Relaxed structures: Pm-3m HfRu(100) on Ibam Ti6Ge5(110)

9 cells of HfRu(100) on 2 of Ti6Ge5(110), with [010] along [1-1-1]; the film is strained by +4.8% and −0.9% in the plane and −0.7% along its normal. The learned potential PET-MAD placed the film on the substrate, for up to three pairs of terminations. DFT then relaxed up to 6 Å on each side of the interface, with the rest of the substrate held and the rest of the film rigid, and the same atoms of each slab alone.

The interface (40 Ge, 36 Hf, 36 Ru and 48 Ti atoms), relaxed in r2SCAN+rVV10:
160
Lattice="-2.6009 9.3046 0 -10.4038 0 0 0 0 40.32" pbc="T T F"
Ge -7.802 3.385 7.17
Ge -2.6 3.385 7.17
Ge -10.404 0.834 7.866
Ge -5.202 0.834 7.866
Ti -10.405 3.355 8.131
Ti -5.203 3.355 8.131
Ge -10.406 5.858 8.062
Ge -5.204 5.858 8.062
Ti -11.725 7.99 8.486
Ti -9.085 7.989 8.485
Ti -6.523 7.99 8.486
Ti -3.883 7.989 8.485
Ti -7.803 1.535 8.885
Ti -2.601 1.535 8.885
Ti -7.805 5.205 8.91
Ti -2.603 5.205 8.91
Ti -10.405 0.85 10.465
Ti -5.203 0.85 10.465
Ge -9.111 3.415 10.511
Ge -6.494 3.414 10.51
Ge -3.909 3.415 10.511
Ge -1.292 3.414 10.51
Ge -10.406 8.794 10.565
Ge -5.204 8.794 10.565
Ge -7.803 7.127 10.661
Ge -2.601 7.127 10.661
Ti -10.405 5.899 10.776
Ti -5.203 5.899 10.776
Ti -7.803 1.589 11.945
Ti -2.601 1.589 11.945
Ti -7.804 5.115 12.383
Ti -2.602 5.115 12.383
Ti -11.704 8.07 12.768
Ti -9.103 8.07 12.768
Ti -6.502 8.07 12.768
Ti -3.901 8.07 12.768
Ti -10.404 3.457 12.854
Ti -5.202 3.457 12.854
Ge -10.404 0.978 12.959
Ge -5.202 0.978 12.959
Ge -10.404 5.905 13.504
Ge -5.202 5.905 13.504
Ge -7.803 3.043 13.929
Ge -2.601 3.043 13.929
Ge -7.803 0.325 14.349
Ge -2.601 0.325 14.349
Ge -7.803 6.766 14.774
Ge -2.601 6.766 14.774
Ge -10.404 2.389 15.319
Ge -5.202 2.389 15.319
Ti -7.803 9.215 15.424
Ti -2.601 9.215 15.424
Ti -9.103 4.602 15.511
Ti -6.502 4.602 15.511
Ti -3.901 4.602 15.511
Ti -1.3 4.602 15.511
Ti -10.391 7.501 15.881
Ti -5.21 7.534 15.906
Ti -7.808 1.822 16.34
Ti -2.603 1.816 16.322
Ti -2.62 6.74 17.531
Ti -7.784 6.75 17.516
Ge -10.412 5.445 17.686
Ge -5.209 5.482 17.658
Ge -11.695 9.235 17.714
Ge -9.117 9.247 17.701
Ge -6.493 9.249 17.727
Ge -3.898 9.265 17.706
Ti -5.222 2.508 17.835
Ge -7.82 3.938 17.779
Ge -2.592 3.913 17.765
Ti -10.422 2.55 17.854
Ti -10.392 7.452 19.279
Ti -5.127 7.517 19.263
Ti -2.614 1.747 19.435
Ti -7.795 1.82 19.358
Ti -6.451 4.648 19.943
Ti -3.909 4.68 19.905
Ti -5.233 0.033 19.987
Ti -9.14 4.572 20.02
Ti -1.337 4.726 19.982
Ti -2.624 9.28 20.027
Ge -7.924 6.785 20.134
Ge -2.667 6.848 20.183
Ge -10.6 2.447 20.439
Ge -5.092 2.485 20.425
Ge -10.406 9.24 21.063
Ru -2.025 0.589 21.5
Ge -6.113 8.093 21.489
Ru -3.055 3.258 21.889
Ru -4.473 6.222 21.978
Ru -11.554 7.3 22.116
Ru -6.68 1.856 22.154
Ru -10.575 4.143 22.229
Ru -7.573 5.215 22.165
Ru -8.5 8.078 22.24
Ru -9.659 1.1 22.25
Hf -4.498 0.932 23.418
Hf -5.391 4.024 23.351
Hf -2.297 5.211 23.513
Hf -3.212 8.317 23.492
Hf -1.353 2.135 23.646
Hf -8.555 3.114 23.622
Hf -9.589 6.144 23.67
Hf -10.379 9.261 23.811
Hf -6.401 7.054 23.852
Ru -6.568 2.03 25.235
Ru -3.438 3.071 25.173
Ru -4.297 6.159 25.224
Ru -5.171 9.28 25.215
Ru -9.813 1.006 25.294
Ru -10.662 4.126 25.289
Ru -7.487 5.091 25.285
Ru -11.579 7.208 25.26
Ru -8.353 8.226 25.306
Hf -5.443 4.08 26.749
Hf -4.583 0.997 26.759
Hf -1.422 2.045 26.822
Hf -8.632 3.058 26.822
Hf -2.295 5.138 26.788
Hf -9.521 6.161 26.841
Hf -3.164 8.242 26.787
Hf -6.324 7.189 26.888
Hf -10.375 9.271 26.878
Ru -9.798 0.995 28.43
Ru -6.619 2.029 28.43
Ru -3.44 3.062 28.43
Ru -10.665 4.096 28.43
Ru -7.486 5.13 28.43
Ru -4.307 6.164 28.43
Ru -11.532 7.198 28.43
Ru -8.353 8.232 28.43
Ru -5.174 9.265 28.43
Hf -4.594 0.997 30.008
Hf -1.415 2.031 30.008
Hf -8.64 3.065 30.008
Hf -5.461 4.098 30.008
Hf -2.282 5.132 30.008
Hf -9.507 6.166 30.008
Hf -6.328 7.2 30.008
Hf -3.149 8.234 30.008
Hf -10.373 9.268 30.008
Ru -9.8 0.991 31.688
Ru -6.621 2.025 31.688
Ru -3.442 3.059 31.688
Ru -10.667 4.093 31.688
Ru -7.488 5.126 31.688
Ru -4.309 6.16 31.688
Ru -11.534 7.194 31.688
Ru -8.355 8.228 31.688
Ru -5.176 9.262 31.688
Hf -4.596 0.997 33.168
Hf -1.417 2.031 33.168
Hf -8.642 3.065 33.168
Hf -5.463 4.099 33.168
Hf -2.284 5.132 33.168
Hf -9.509 6.166 33.168
Hf -6.33 7.2 33.168
Hf -3.151 8.234 33.168
Hf -10.376 9.268 33.168

The strained slab of Pm-3m HfRu(100) alone (36 Hf and 36 Ru atoms), relaxed in r2SCAN+rVV10:
72
Lattice="-2.6009 9.3046 0 -10.4038 0 0 0 0 24" pbc="T T F"
Ru -9.789 1 6.608
Ru -6.609 2.037 6.608
Ru -3.436 3.065 6.609
Ru -10.657 4.103 6.608
Ru -7.486 5.123 6.608
Ru -4.299 6.159 6.61
Ru -11.524 7.194 6.607
Ru -8.352 8.23 6.609
Ru -5.168 9.273 6.608
Hf -4.59 0.996 7.896
Hf -1.412 2.032 7.894
Hf -8.636 3.063 7.899
Hf -5.458 4.098 7.9
Hf -2.276 5.132 7.899
Hf -9.501 6.166 7.9
Hf -6.323 7.2 7.889
Hf -3.144 8.234 7.892
Hf -10.371 9.267 7.894
Ru -9.792 0.997 9.594
Ru -6.613 2.03 9.597
Ru -3.434 3.065 9.598
Ru -10.659 4.098 9.598
Ru -7.479 5.132 9.597
Ru -4.301 6.166 9.593
Ru -11.525 7.2 9.597
Ru -8.346 8.234 9.594
Ru -5.168 9.268 9.592
Hf -4.589 0.997 11.105
Hf -1.411 2.03 11.104
Hf -8.636 3.064 11.107
Hf -5.457 4.099 11.107
Hf -2.278 5.133 11.107
Hf -9.502 6.167 11.107
Hf -6.323 7.2 11.102
Hf -3.145 8.234 11.102
Hf -10.37 9.268 11.104
Ru -9.791 0.997 12.738
Ru -6.612 2.031 12.738
Ru -3.434 3.064 12.738
Ru -10.658 4.098 12.738
Ru -7.479 5.132 12.738
Ru -4.301 6.166 12.738
Ru -11.525 7.2 12.738
Ru -8.347 8.234 12.738
Ru -5.168 9.268 12.738
Hf -4.587 0.999 14.315
Hf -1.408 2.033 14.315
Hf -8.633 3.067 14.315
Hf -5.454 4.101 14.315
Hf -2.275 5.135 14.315
Hf -9.5 6.168 14.315
Hf -6.321 7.202 14.315
Hf -3.142 8.236 14.315
Hf -10.367 9.27 14.315
Ru -9.793 0.993 15.995
Ru -6.614 2.027 15.995
Ru -3.435 3.061 15.995
Ru -10.66 4.095 15.995
Ru -7.481 5.129 15.995
Ru -4.302 6.162 15.995
Ru -11.527 7.196 15.995
Ru -8.348 8.23 15.995
Ru -5.169 9.264 15.995
Hf -4.59 0.999 17.476
Hf -1.411 2.033 17.476
Hf -8.636 3.067 17.476
Hf -5.457 4.101 17.476
Hf -2.278 5.135 17.476
Hf -9.503 6.168 17.476
Hf -6.324 7.202 17.476
Hf -3.145 8.236 17.476
Hf -10.37 9.27 17.476

The interface (40 Ge, 36 Hf, 36 Ru and 48 Ti atoms), relaxed in r2SCAN+rVV10:
160
Lattice="-2.6009 9.3046 0 -10.4038 0 0 0 0 40.32" pbc="T T F"
Ge -7.782 6.113 7.057
Ge -2.58 6.113 7.057
Ge -7.806 3.595 7.451
Ge -2.604 3.595 7.451
Ge -10.405 0.842 8.264
Ge -5.204 0.842 8.264
Ge -10.409 5.819 8.422
Ge -5.207 5.819 8.422
Ti -10.407 3.33 8.594
Ti -5.205 3.33 8.594
Ti -11.74 7.958 8.784
Ti -9.063 7.952 8.782
Ti -6.538 7.958 8.784
Ti -3.861 7.952 8.782
Ti -7.803 1.675 9.188
Ti -2.601 1.675 9.188
Ti -7.807 5.157 9.523
Ti -2.605 5.157 9.523
Ti -10.404 0.837 10.844
Ti -5.203 0.837 10.844
Ge -9.121 3.381 10.939
Ge -6.485 3.381 10.939
Ge -3.92 3.381 10.939
Ge -1.284 3.381 10.939
Ge -10.404 8.806 10.882
Ge -5.202 8.806 10.882
Ge -7.803 7.194 11.036
Ge -2.601 7.194 11.036
Ti -10.405 5.904 11.137
Ti -5.203 5.904 11.137
Ti -7.803 1.556 12.341
Ti -2.601 1.556 12.341
Ti -7.803 5.147 12.771
Ti -2.601 5.147 12.771
Ti -10.404 3.457 13.24
Ti -5.202 3.457 13.24
Ti -11.704 8.07 13.154
Ti -9.103 8.07 13.154
Ti -6.502 8.07 13.154
Ti -3.901 8.07 13.154
Ge -10.404 0.978 13.345
Ge -5.202 0.978 13.345
Ge -10.404 5.905 13.891
Ge -5.202 5.905 13.891
Ge -7.803 3.043 14.316
Ge -2.601 3.043 14.316
Ge -7.803 0.325 14.735
Ge -2.601 0.325 14.735
Ge -7.803 6.766 15.16
Ge -2.601 6.766 15.16
Ge -10.419 2.39 15.675
Ge -5.212 2.388 15.663
Ti -7.794 9.203 15.817
Ti -2.631 9.201 15.83
Ti -9.112 4.611 15.925
Ti -6.498 4.621 15.901
Ti -3.902 4.605 15.939
Ti -1.313 4.615 15.954
Ti -10.433 7.533 16.224
Ti -5.198 7.542 16.284
Ti -7.837 1.796 16.707
Ti -2.627 1.777 16.71
Ti -7.8 6.725 17.83
Ti -2.619 6.689 17.845
Ge -7.768 3.872 18.128
Ge -5.207 5.547 18.072
Ge -10.403 5.621 18.061
Ge -11.72 9.208 18.113
Ge -9.155 9.207 18.059
Ti -10.406 2.526 18.226
Ti -5.234 2.528 18.207
Ge -2.632 3.792 18.202
Ge -6.525 9.231 18.158
Ge -3.946 9.273 18.171
Ti -7.838 1.644 19.743
Ti -5.139 7.561 19.902
Ti -2.846 1.646 20.043
Ti -10.41 7.643 19.977
Ti -11.609 4.541 20.24
Ti -9.075 4.775 20.181
Ti -3.926 4.634 20.33
Ti -6.543 4.783 20.287
Ti -5.407 0 20.42
Ti -0.042 0.15 20.423
Ge -2.547 6.823 20.414
Ge -7.757 6.91 20.393
Ge -5.608 2.487 20.802
Ge -9.97 2.576 20.89
Ru -7.356 0.149 22.006
Ru -1.473 1.756 22.049
Ru -7.925 3.24 22.071
Ru -9.285 6.257 22.218
Ru -6.126 7.179 22.232
Ru -4.307 1.082 22.332
Ru -2.178 5.255 22.345
Ru -3.075 8.165 22.374
Ru -5.144 4.188 22.464
Hf -9.573 1.062 23.526
Hf -10.396 4.122 23.485
Hf -3.135 3.098 23.741
Hf -7.245 5.208 23.74
Hf -11.279 7.294 23.659
Hf -8.122 8.302 23.672
Hf -6.34 2.076 23.784
Hf -4.099 6.211 23.83
Hf -4.997 9.253 23.787
Ru -7.558 0.018 25.308
Ru -1.147 2.072 25.309
Ru -8.413 3.11 25.294
Ru -9.296 6.214 25.329
Ru -4.366 1.03 25.408
Ru -5.208 4.153 25.432
Ru -2.015 5.178 25.362
Ru -6.114 7.247 25.399
Ru -2.901 8.307 25.374
Hf -10.424 4.143 26.849
Hf -2.333 0.013 26.943
Hf -9.562 1.049 26.863
Hf -6.395 2.085 26.935
Hf -3.189 3.114 26.927
Hf -7.268 5.179 26.924
Hf -11.299 7.244 26.895
Hf -8.141 8.281 26.911
Hf -4.064 6.212 26.954
Ru -7.543 0.011 28.533
Ru -4.364 1.044 28.533
Ru -1.185 2.078 28.533
Ru -8.41 3.112 28.533
Ru -5.231 4.146 28.533
Ru -2.052 5.18 28.533
Ru -9.277 6.214 28.533
Ru -6.098 7.247 28.533
Ru -2.919 8.281 28.533
Hf -2.339 0.013 30.11
Hf -9.563 1.047 30.11
Hf -6.385 2.08 30.11
Hf -3.206 3.114 30.11
Hf -10.43 4.148 30.11
Hf -7.252 5.182 30.11
Hf -4.073 6.216 30.11
Hf -11.297 7.25 30.11
Hf -8.118 8.284 30.11
Ru -7.545 0.007 31.79
Ru -4.366 1.041 31.79
Ru -1.187 2.075 31.79
Ru -8.412 3.108 31.79
Ru -5.233 4.142 31.79
Ru -2.054 5.176 31.79
Ru -9.278 6.21 31.79
Ru -6.1 7.244 31.79
Ru -2.921 8.278 31.79
Hf -2.341 0.013 33.271
Hf -9.566 1.047 33.271
Hf -6.387 2.081 33.271
Hf -3.208 3.115 33.271
Hf -10.433 4.148 33.271
Hf -7.254 5.182 33.271
Hf -4.075 6.216 33.271
Hf -11.3 7.25 33.271
Hf -8.121 8.284 33.271

The interface (40 Ge, 36 Hf, 36 Ru and 48 Ti atoms), relaxed in r2SCAN+rVV10:
160
Lattice="-2.6009 9.3046 0 -10.4038 0 0 0 0 40.32" pbc="T T F"
Ge -10.408 4.234 7.387
Ge -5.206 4.234 7.387
Ge -10.406 9.175 7.519
Ge -5.205 9.175 7.519
Ti -10.406 6.702 7.903
Ti -5.204 6.702 7.903
Ti -9.121 2.038 8.079
Ti -6.488 2.035 8.079
Ti -3.919 2.038 8.079
Ti -1.286 2.035 8.079
Ti -7.804 8.552 8.534
Ti -2.602 8.552 8.534
Ti -7.806 4.933 8.562
Ti -2.604 4.933 8.562
Ti -10.403 4.193 10.055
Ti -5.202 4.193 10.055
Ge -11.717 6.789 10.138
Ge -9.092 6.791 10.139
Ge -6.515 6.789 10.138
Ge -3.89 6.791 10.139
Ge -7.806 2.838 10.17
Ge -2.604 2.838 10.17
Ge -10.405 1.181 10.26
Ge -5.203 1.181 10.26
Ti -10.406 9.277 10.364
Ti -5.204 9.277 10.364
Ti -7.804 4.933 11.56
Ti -2.602 4.933 11.56
Ti -7.802 8.495 12.007
Ti -2.6 8.495 12.007
Ti -9.109 2.115 12.386
Ti -6.498 2.115 12.385
Ti -3.907 2.115 12.386
Ti -1.296 2.115 12.385
Ti -10.404 6.824 12.461
Ti -5.202 6.824 12.461
Ge -10.404 4.345 12.566
Ge -5.202 4.345 12.566
Ge -10.404 9.273 13.112
Ge -5.202 9.273 13.112
Ge -7.803 6.41 13.537
Ge -2.601 6.41 13.537
Ge -7.803 3.692 13.956
Ge -2.601 3.692 13.956
Ge -10.404 0.829 14.381
Ge -5.202 0.829 14.381
Ge -10.404 5.757 14.926
Ge -5.202 5.757 14.926
Ti -10.404 3.278 15.031
Ti -5.202 3.278 15.031
Ti -11.704 7.969 15.118
Ti -9.103 7.969 15.118
Ti -6.502 7.969 15.118
Ti -3.901 7.969 15.118
Ti -7.803 1.588 15.5
Ti -2.601 1.588 15.5
Ti -7.843 5.2 15.889
Ti -2.589 5.188 15.948
Ti -10.378 0.809 17.139
Ti -5.171 0.855 17.059
Ge -6.543 3.33 17.203
Ge -9.143 3.331 17.322
Ge -3.913 3.321 17.316
Ge -5.205 8.817 17.313
Ge -10.338 8.852 17.287
Ge -1.283 3.366 17.382
Ge -7.812 7.285 17.351
Ge -2.594 7.253 17.447
Ti -5.165 5.917 17.503
Ti -10.444 5.977 17.542
Ti -7.835 5.108 18.803
Ti -2.51 1.617 18.857
Ti -7.743 1.673 18.858
Ti -2.674 4.947 19.069
Ti -5.489 3.735 19.494
Ti -11.598 8.157 19.542
Ge -5.133 0.851 19.576
Ti -6.496 7.49 19.642
Ti -3.805 8.174 19.623
Ti -9.096 7.42 19.687
Ge -10.254 1.039 19.776
Ti -10.363 3.499 19.848
Ge -4.632 5.92 20.43
Ge -11.126 5.854 20.532
Ge -7.775 3.547 20.736
Ge -3.019 0.188 20.92
Ge -7.187 0.279 20.895
Ge -3.614 2.854 20.855
Ru -5.843 2.315 21.74
Ru -6.684 5.584 21.692
Ru -2.756 6.859 21.694
Ru -1.768 3.895 21.758
Ru -7.658 8.651 21.78
Ru -1.013 0.768 21.919
Ru -8.744 1.686 21.962
Ru -9.442 4.77 21.996
Ru -10.424 7.665 22.108
Hf -4.287 4.668 23.089
Hf -5.13 7.719 23.065
Hf -3.412 1.546 23.349
Hf -10.637 2.696 23.511
Hf -7.473 3.631 23.516
Hf -11.53 5.721 23.533
Hf -8.345 6.721 23.475
Hf -12.406 8.815 23.458
Hf -6.681 0.504 23.596
Ru -1.435 0.539 25.008
Ru -5.435 2.601 24.988
Ru -2.317 3.636 25
Ru -6.279 5.708 24.952
Ru -3.193 6.729 24.962
Ru -7.164 8.797 24.986
Ru -8.648 1.582 25.108
Ru -9.489 4.686 25.119
Ru -10.375 7.771 25.134
Hf -4.306 4.672 26.516
Hf -5.166 7.77 26.51
Hf -3.435 1.565 26.572
Hf -10.68 2.607 26.641
Hf -7.462 3.64 26.64
Hf -11.546 5.712 26.647
Hf -8.325 6.739 26.626
Hf -12.419 8.809 26.622
Hf -6.606 0.529 26.664
Ru -1.413 0.536 28.215
Ru -8.638 1.569 28.215
Ru -5.459 2.603 28.215
Ru -2.28 3.637 28.215
Ru -9.505 4.671 28.215
Ru -6.326 5.705 28.215
Ru -3.147 6.739 28.215
Ru -10.372 7.772 28.215
Ru -7.193 8.806 28.215
Hf -6.613 0.538 29.792
Hf -3.434 1.572 29.792
Hf -10.659 2.606 29.792
Hf -7.48 3.639 29.792
Hf -4.301 4.673 29.792
Hf -11.526 5.707 29.792
Hf -8.347 6.741 29.792
Hf -5.168 7.775 29.792
Hf -12.393 8.809 29.792
Ru -1.415 0.532 31.473
Ru -8.64 1.566 31.473
Ru -5.461 2.6 31.473
Ru -2.282 3.634 31.473
Ru -9.507 4.667 31.473
Ru -6.328 5.701 31.473
Ru -3.149 6.735 31.473
Ru -10.374 7.769 31.473
Ru -7.195 8.803 31.473
Hf -6.615 0.538 32.953
Hf -3.436 1.572 32.953
Hf -10.661 2.606 32.953
Hf -7.482 3.64 32.953
Hf -4.303 4.673 32.953
Hf -11.528 5.707 32.953
Hf -8.349 6.741 32.953
Hf -5.17 7.775 32.953
Hf -12.395 8.809 32.953
